Relaxed point defects in Mg10Sb2Te7 (R-3m)

Each is one defect in a periodic cell, named by the atoms that it adds and removes. Nearby atoms may have rearranged, and its site needn't be the most stable one. Unless it was free, the lattice is the bulk crystal's, which may come from another functional.

Mg in place of one Sb atom (Mg41Sb7Te28, charge -2, atomic moments summing to 0.3 μB), loosely relaxed in r2SCAN+rVV10:
76
Lattice="-8.5906 0 0 -4.2953 -7.4397 0 -4.2953 -2.4799 31.0457" pbc="T T T"
Mg -4.391 -2.54 0.874
Mg -10.159 -5.9 1.17
Mg -7.159 -5.932 1.589
Mg -8.683 -3.241 1.588
Sb -4.36 -5.182 1.871
Sb -6.657 -1.191 1.869
Sb -2.129 -1.249 1.882
Mg -2.52 -3.603 3.417
Mg -4.386 -0.376 3.395
Mg -6.091 -3.513 3.491
Mg -12.988 -7.511 3.666
Mg -8.63 -4.985 3.961
Te -10.779 -6.215 5.517
Te -4.262 -2.44 5.452
Te -6.357 -6.191 5.584
Te -8.555 -2.391 5.593
Mg -8.557 -7.362 7.07
Mg -10.672 -3.712 7.074
Mg -6.417 -3.692 7.095
Mg -12.855 -7.408 7.218
Te -8.563 -4.935 8.842
Te -4.251 -4.895 8.881
Te -6.375 -1.218 8.878
Te -2.14 -1.223 8.864
Mg -12.833 -7.39 10.487
Mg -8.537 -7.402 10.478
Mg -10.691 -3.666 10.48
Mg -6.38 -3.663 10.482
Te -10.669 -6.135 12.192
Te -6.374 -6.132 12.161
Te -8.522 -2.414 12.158
Te -4.22 -2.412 12.223
Mg -12.837 -7.395 13.838
Mg -6.389 -3.669 13.84
Mg -8.539 -7.387 13.852
Mg -10.685 -3.671 13.851
Te -14.982 -8.634 15.498
Te -10.712 -8.648 15.514
Te -12.855 -4.939 15.513
Te -8.543 -4.913 15.493
Mg -10.719 -6.185 17.184
Mg -6.42 -6.182 17.203
Mg -8.569 -2.46 17.204
Mg -4.28 -2.468 17.181
Te -8.599 -7.453 18.794
Te -10.752 -3.727 18.795
Te -6.439 -3.724 18.846
Te -12.885 -7.445 18.854
Mg -10.725 -6.197 20.546
Mg -6.453 -6.209 20.564
Mg -8.601 -2.489 20.565
Mg -4.274 -2.469 20.555
Te -15.043 -8.688 22.14
Te -8.611 -4.974 22.108
Te -10.719 -8.678 22.158
Te -12.867 -4.952 22.16
Mg -10.83 -6.273 23.926
Mg -6.456 -6.222 23.913
Mg -8.595 -2.527 23.916
Mg -4.378 -2.548 23.953
Te -12.973 -7.525 25.445
Te -6.543 -3.811 25.425
Te -8.589 -7.44 25.493
Te -10.72 -3.753 25.493
Mg -10.749 -6.245 27.3
Mg -4.089 -2.387 27.308
Mg -6.557 -6.248 27.372
Mg -8.697 -2.555 27.379
Sb -10.717 -8.805 28.584
Sb -12.947 -4.927 28.577
Sb -14.961 -8.628 29.114
Sb -8.661 -4.997 29.1
Mg -12.634 -7.323 29.969
Mg -8.75 -7.641 30.076
Mg -10.99 -3.749 30.076
Mg -6.35 -3.708 30.09
